Relaxed structures: amorphous Si50B27Na23 oxide

A learned potential made each cell by melting and quenching, and DFT then relaxed it at 0 K.

A cell of the glass, with its volume free (B11Na9O61Si20), relaxed in r2SCAN+rVV10:
101
Lattice="11.3363 0 0 0 11.3363 0 0 0 11.3363" pbc="T T T"
O 5.016 10.11 0.113
O 1.194 1.957 0.348
O 8.753 2.469 0.298
O 9.536 9.322 0.414
O 1.986 4.401 0.604
Si 4.93 0.149 1
O 10.795 0.28 0.958
O 4.169 3.567 1.125
B 2.921 3.993 1.533
Si 9.869 10.361 1.516
O 3.433 0.243 1.59
Si 0.262 1.524 1.587
O 9.019 4.777 1.634
Si 9.094 3.113 1.681
O 6.019 0.094 2.162
O 10.661 2.717 2.159
O 8.637 11.154 2.261
O 1.219 1.107 2.837
O 2.632 3.869 2.843
O 10.754 9.778 2.783
Si 2.546 0.18 2.937
Si 8.953 5.698 2.96
O 10.189 6.755 3
Si 7.264 10.791 2.977
O 8.286 2.742 3.101
O 7.608 6.585 3.09
O 7.133 9.182 3.062
O 2.066 9.983 3.118
B 0.141 6.638 3.425
O 0.679 5.412 3.676
O 0.88 7.753 3.69
Si 0.664 9.359 3.66
O 3.206 6.136 3.901
Si 6.99 7.835 3.913
Si 2.212 4.85 4.055
O 5.401 7.583 4.099
O 3.408 0.782 4.159
O 9.064 4.687 4.242
B 8.683 3.349 4.276
O 7.102 0.057 4.471
Na 0.051 3.112 4.704
Si 4.259 6.8 4.899
O 0.492 9.885 5.185
B 3.929 0.335 5.328
O 8.889 2.653 5.431
O 2.044 4.148 5.445
O 7.694 7.978 5.381
O 3.884 10.339 5.607
B 7.69 0.187 5.679
O 4.884 5.624 5.81
O 6.109 3.293 5.907
O 3.494 7.782 5.937
O 8.892 10.959 6.016
O 4.443 1.23 6.216
Na 0.607 5.804 6.259
O 7.44 5.598 6.419
Si 6.059 4.788 6.509
O 7.027 0.889 6.656
Si 5.802 1.916 6.715
Si 3.524 9.214 6.696
Si 0.494 9.403 6.716
O 10.651 4.077 6.837
Si 7.621 7.181 6.802
O 11.125 7.933 6.791
Si 9.477 3.013 6.994
O 10.247 1.531 7.331
O 2.017 9.444 7.28
Si 9.67 0.037 7.388
O 10.927 10.379 7.628
Na 1.477 3.761 7.68
O 8.98 7.331 7.67
O 6.289 7.526 7.668
B 10.341 7.374 7.811
O 4.538 9.167 7.935
O 6.99 9.737 8.001
O 5.557 4.691 8.072
Na 4.007 6.454 8.125
O 8.416 3.226 8.163
O 1.82 6.005 8.154
O 5.597 2.303 8.296
B 5.939 8.768 8.325
O 8.716 11.248 8.727
B 5.607 3.568 8.834
O 10.957 6.824 8.88
B 7.562 10.524 8.934
B 1.204 6.805 9.019
Na 9.97 4.717 9.158
O 0.487 3.555 9.742
O 5.788 8.638 9.797
Na 7.435 1.914 9.973
O 1.623 7.612 9.983
Na 10.357 1.673 10.136
O 3.09 2.836 10.163
O 5.578 3.686 10.195
Na 3.349 8.905 10.203
O 6.931 10.716 10.159
B 5.955 9.79 10.487
Si 1.604 3.27 10.796
Si 4.464 2.855 11.043
Na 10.946 7.918 10.965
O 5.127 1.4 11.32

A cell of the glass, with its volume free (B11Na9O61Si20), relaxed in r2SCAN+rVV10:
101
Lattice="11.3546 0 0 0 11.3546 0 0 0 11.3546" pbc="T T T"
O 5.898 10.874 0.113
O 5.861 4.582 0.316
O 2.934 1.032 0.509
B 2.135 11.271 0.501
O 8.562 11.336 0.527
O 6.327 7.141 0.574
B 1.144 9.696 0.59
Si 7.329 10.277 0.613
O 0.467 8.625 0.79
Na 2.042 6.865 0.873
O 9.704 2.255 1.093
O 0.904 11.076 1.123
Si 5.529 5.903 1.275
O 9.626 4.968 1.42
O 3.996 6.131 1.465
B 2.963 1.959 1.558
O 1.875 2.774 1.717
Na 10.381 7.008 1.788
Si 9.586 3.576 2.083
Na 10.34 10.328 2.073
O 7.213 9.839 2.163
O 4.085 2.061 2.316
O 6.273 5.702 2.715
O 1.241 6.516 2.995
Si 1.096 3.031 3.137
O 8.294 3.225 3.069
O 10.86 3.259 3.102
O 8.165 7.159 3.171
O 5.338 11.305 3.286
O 9.998 8.674 3.447
O 7.877 0.615 3.533
Si 6.845 10.699 3.482
Na 3.578 5.983 3.645
B 7.139 6.327 3.554
Si 4.771 1.429 3.655
O 1.194 1.636 3.95
O 1.684 4.33 3.914
B 0.959 5.58 3.859
Si 7.651 2.152 4.048
B 9.052 7.948 3.993
O 6.024 2.354 4.172
Na 0.926 8.502 4.243
O 2.182 10.51 4.454
O 3.616 1.447 4.778
O 11.302 5.738 4.813
O 6.933 9.801 4.821
Si 2.153 0.661 4.876
O 6.908 6.09 4.908
Na 4.044 9.545 5.213
O 3.168 7.313 5.41
O 8.888 7.793 5.387
O 8.41 2.226 5.51
Na 10.932 2.221 5.531
B 10.566 5.123 5.748
O 9.212 5.221 5.769
Si 8.151 6.451 5.887
O 5.445 0.063 6.218
O 1.483 0.961 6.338
Si 6.684 10.472 6.342
Na 4.852 2.109 6.703
O 11.11 4.323 6.765
O 8.085 11.244 6.759
Si 8.389 1.453 6.95
Si 3.101 7.205 6.968
O 7.664 6.518 7.414
O 6.434 9.252 7.396
B 1.942 1.344 7.602
O 9.891 1.621 7.583
O 1.536 7.237 7.552
O 3.718 5.858 7.75
O 3.927 8.442 7.663
O 3.038 1.987 7.883
O 7.291 2.219 7.882
Si 10.643 4.561 8.338
Si 5.26 8.871 8.449
O 0.984 1.017 8.621
O 9.058 4.604 8.581
B 1.153 6.465 8.594
Si 7.867 5.677 8.77
O 11.228 6.008 8.756
Si 10.916 1.691 8.879
B 3.296 5.528 9.001
O 11.22 3.283 9.147
O 6.513 4.853 9.073
O 6.479 0.292 9.317
Si 6.819 1.853 9.398
O 5.875 7.734 9.431
O 2.088 5.976 9.506
O 4.81 10.051 9.477
O 3.96 4.663 9.822
O 5.48 2.641 9.854
Na 2.807 2.502 9.966
O 8.167 6.675 10.004
B 5.675 10.867 10.105
O 10.254 0.997 10.168
Si 5.492 4.25 10.155
O 7.959 2.183 10.478
Si 7.017 7.651 10.596
O 7.711 9.074 10.961
Si 9.127 1.381 11.267
O 2.386 10.036 11.289
